Relaxed structures: Pd(111) on BaO-ended BaZrO3(001) (cubic perovskite structure)

The metal film is strained to fit the substrate, and the learned potential PET-MAD placed it. DFT then relaxed the substrate's upper half and the film's two nearest planes, with the rest of the film rigid.

The substrate's slab alone (12 Ba, 36 O and 12 Zr atoms), relaxed in r2SCAN+rVV10:
60
Lattice="4.1933 8.3866 0 -8.3866 8.3866 0 0 0 26.5824" pbc="T T F"
Zr -2.096 2.097 5.516
O 0 2.097 5.503
O -2.097 4.193 5.5
O 2.096 4.193 5.5
Zr -6.29 6.29 5.516
O -4.194 6.29 5.503
Zr -2.096 6.29 5.516
O 0 6.29 5.503
Zr 2.097 6.29 5.516
O -6.29 8.386 5.5
O -2.097 8.386 5.5
O 2.096 8.386 5.5
Zr -6.29 10.483 5.516
O -4.194 10.483 5.503
Zr -2.096 10.483 5.516
O 0 10.483 5.503
O -2.097 12.58 5.5
O -4.194 14.676 5.503
Ba 0 0 7.491
O -2.097 2.097 7.491
Ba -4.193 4.193 7.491
Ba 0 4.193 7.491
O -6.29 6.29 7.491
O -2.097 6.29 7.491
O 2.097 6.29 7.491
Ba -4.193 8.387 7.491
Ba 0 8.387 7.491
O -6.29 10.483 7.491
O -2.097 10.483 7.491
Ba -4.193 12.58 7.491
O 0 2.095 9.643
O -2.096 4.193 9.643
O 2.097 4.193 9.643
O -4.193 6.288 9.643
O 0 6.288 9.643
O -6.29 8.386 9.643
O -2.096 8.386 9.643
O 2.097 8.386 9.643
O -4.193 10.482 9.643
O 0 10.482 9.643
O -2.096 12.58 9.643
O -4.193 14.675 9.644
Zr -2.098 2.1 9.67
Zr -6.291 6.294 9.67
Zr -2.098 6.294 9.67
Zr 2.095 6.294 9.67
Zr -6.291 10.487 9.67
Zr -2.098 10.487 9.67
Ba -0.007 0.019 11.556
Ba -4.2 4.212 11.556
Ba -0.007 4.212 11.556
Ba -4.2 8.405 11.556
Ba -0.007 8.405 11.556
Ba -4.2 12.598 11.556
O -2.09 6.274 11.696
O 2.103 6.273 11.696
O -6.284 10.467 11.696
O -2.09 10.467 11.696
O 2.103 10.467 11.696
O -2.09 14.66 11.696

The strained film alone (64 Pd atoms), relaxed in r2SCAN+rVV10:
64
Lattice="4.1933 8.3866 0 -8.3866 8.3866 0 0 0 26.5824" pbc="T T F"
Pd 0.212 1.001 13.913
Pd -0.05 3.622 13.913
Pd -2.671 4.67 13.913
Pd 2.309 5.195 13.913
Pd -5.291 5.719 13.913
Pd -0.312 6.243 13.913
Pd -2.933 7.291 13.913
Pd 2.047 7.815 13.913
Pd -5.553 8.34 13.913
Pd -0.574 8.864 13.913
Pd -3.195 9.912 13.913
Pd 1.785 10.436 13.913
Pd -5.816 10.96 13.913
Pd -0.836 11.485 13.913
Pd -3.457 12.533 13.913
Pd -3.719 15.154 13.913
Pd -0.926 2.221 16.153
Pd 1.433 3.793 16.153
Pd -1.188 4.841 16.153
Pd -3.809 5.89 16.153
Pd 1.171 6.414 16.153
Pd -6.43 6.938 16.153
Pd -1.45 7.462 16.153
Pd 3.53 7.986 16.153
Pd -4.071 8.511 16.153
Pd 0.909 9.035 16.153
Pd -6.692 9.559 16.153
Pd -1.712 10.083 16.153
Pd -4.333 11.131 16.153
Pd 0.647 11.656 16.153
Pd -1.974 12.704 16.153
Pd -4.595 13.752 16.153
Pd 0.595 2.389 18.368
Pd -2.026 3.438 18.368
Pd 0.333 5.01 18.368
Pd -2.288 6.058 18.368
Pd 2.691 6.583 18.368
Pd -4.909 7.107 18.368
Pd 0.071 7.631 18.368
Pd -7.53 8.155 18.368
Pd -2.55 8.679 18.368
Pd 2.429 9.203 18.368
Pd -5.171 9.728 18.368
Pd -0.191 10.252 18.368
Pd -2.812 11.3 18.368
Pd -5.433 12.348 18.368
Pd -0.454 12.873 18.368
Pd -3.074 13.921 18.368
Pd -0.104 0.991 20.615
Pd -0.366 3.612 20.615
Pd -2.987 4.661 20.615
Pd 1.992 5.185 20.615
Pd -5.608 5.709 20.615
Pd -0.628 6.233 20.615
Pd -3.249 7.281 20.615
Pd 1.73 7.806 20.615
Pd -5.87 8.33 20.615
Pd -0.89 8.854 20.615
Pd -3.511 9.902 20.615
Pd 1.468 10.426 20.615
Pd -6.132 10.951 20.615
Pd -1.152 11.475 20.615
Pd -3.773 12.523 20.615
Pd -4.035 15.144 20.615
